Relaxed point defects in InZr4N3 (P63/mmc)

Each is one defect in a periodic cell, named by the atoms that it adds and removes. Nearby atoms may have rearranged, and its site needn't be the most stable one. Unless it was free, the lattice is the bulk crystal's, which may come from another functional.

One interstitial O atom (In14N42OZr56), relaxed in PBEsol with the lattice free:
113
Lattice="6.4794 5.6113 0 1.6199 -8.417 0 0 0 -25.4541" pbc="T T T"
Zr 1.613 -6.551 -24.183
Zr 6.474 -3.753 -24.174
Zr 3.243 -3.738 -24.172
Zr 1.615 -0.952 -24.172
Zr 4.841 -0.935 -24.172
Zr 3.239 1.871 -24.174
Zr 6.465 1.869 -24.174
N 1.615 -4.684 -22.89
N 4.872 -4.671 -22.91
N 3.233 -1.875 -22.892
N 6.475 -1.871 -22.89
N 1.609 0.931 -22.89
N 4.835 0.943 -22.91
N 6.471 3.715 -22.91
Zr 3.254 -5.603 -21.651
Zr 6.451 0.008 -21.651
Zr 4.853 2.801 -21.651
Zr 6.473 5.582 -21.651
Zr 1.612 -2.809 -21.649
Zr 4.853 -2.812 -21.649
Zr 3.234 -0.004 -21.649
O 1.613 -6.551 -20.753
In 3.239 -3.739 -19.111
In 6.466 -3.749 -19.11
In 1.615 -0.948 -19.111
In 4.844 -0.937 -19.111
In 3.24 1.863 -19.11
In 6.472 1.874 -19.11
In 1.613 -6.551 -18.711
Zr 3.264 -5.594 -16.561
Zr 1.616 -2.814 -16.595
Zr 4.855 -2.806 -16.595
Zr 3.228 -0.004 -16.595
Zr 6.438 0.012 -16.561
Zr 4.853 2.801 -16.604
Zr 6.476 5.569 -16.561
N 3.233 -1.875 -15.353
N 1.612 -4.68 -15.342
N 4.868 -4.671 -15.339
N 6.473 -1.876 -15.342
N 1.614 0.932 -15.342
N 4.837 0.939 -15.339
N 6.474 3.719 -15.339
Zr 1.613 -6.551 -14.065
Zr 3.231 -3.742 -14.063
Zr 6.473 -3.744 -14.062
Zr 1.617 -0.939 -14.063
Zr 4.851 -0.943 -14.063
Zr 3.232 1.866 -14.062
Zr 6.473 1.866 -14.062
N 3.233 -5.615 -12.72
N 1.613 -2.811 -12.721
N 4.854 -2.81 -12.721
N 3.232 -0.004 -12.721
N 6.472 -0.005 -12.72
N 4.853 2.801 -12.721
N 6.473 5.607 -12.72
Zr 1.613 -4.682 -11.379
Zr 4.853 -4.68 -11.379
Zr 3.233 -1.875 -11.38
Zr 6.474 -1.874 -11.379
Zr 1.612 0.931 -11.379
Zr 4.852 0.931 -11.379
Zr 6.473 3.736 -11.379
N 1.613 -6.551 -10.101
N 3.233 -3.745 -10.099
N 6.473 -3.745 -10.1
N 1.613 -0.939 -10.099
N 4.853 -0.94 -10.099
N 3.233 1.867 -10.1
N 6.472 1.866 -10.1
Zr 3.233 -5.616 -8.862
Zr 1.613 -2.81 -8.864
Zr 4.853 -2.81 -8.864
Zr 8.092 -2.81 -8.862
Zr 3.233 -0.004 -8.864
Zr 6.473 -0.004 -8.862
Zr 4.853 2.801 -8.863
In 1.614 -4.68 -6.389
In 4.853 -4.681 -6.389
In 3.233 -1.875 -6.39
In 6.472 -1.874 -6.389
In 1.613 0.93 -6.389
In 4.853 0.931 -6.389
In 6.472 3.737 -6.389
Zr 3.233 -5.616 -3.918
Zr 1.613 -2.811 -3.915
Zr 4.853 -2.809 -3.915
Zr 8.093 -2.81 -3.918
Zr 3.232 -0.004 -3.915
Zr 6.473 -0.004 -3.918
Zr 4.853 2.801 -3.916
N 1.613 -6.551 -2.681
N 3.232 -3.747 -2.683
N 6.473 -3.746 -2.684
N 1.612 -0.938 -2.682
N 4.855 -0.94 -2.682
N 3.234 1.867 -2.684
N 6.471 1.866 -2.684
Zr 1.611 -4.68 -1.402
Zr 4.85 -4.68 -1.4
Zr 3.233 -1.875 -1.397
Zr 6.473 -1.877 -1.402
Zr 1.614 0.933 -1.402
Zr 4.854 0.929 -1.4
Zr 6.474 3.739 -1.4
N 3.23 -5.612 -0.067
N 1.615 -2.816 -0.061
N 4.857 -2.806 -0.061
N 3.227 -0.003 -0.061
N 6.471 -0.009 -0.067
N 4.853 2.801 -0.07
N 6.478 5.608 -0.067
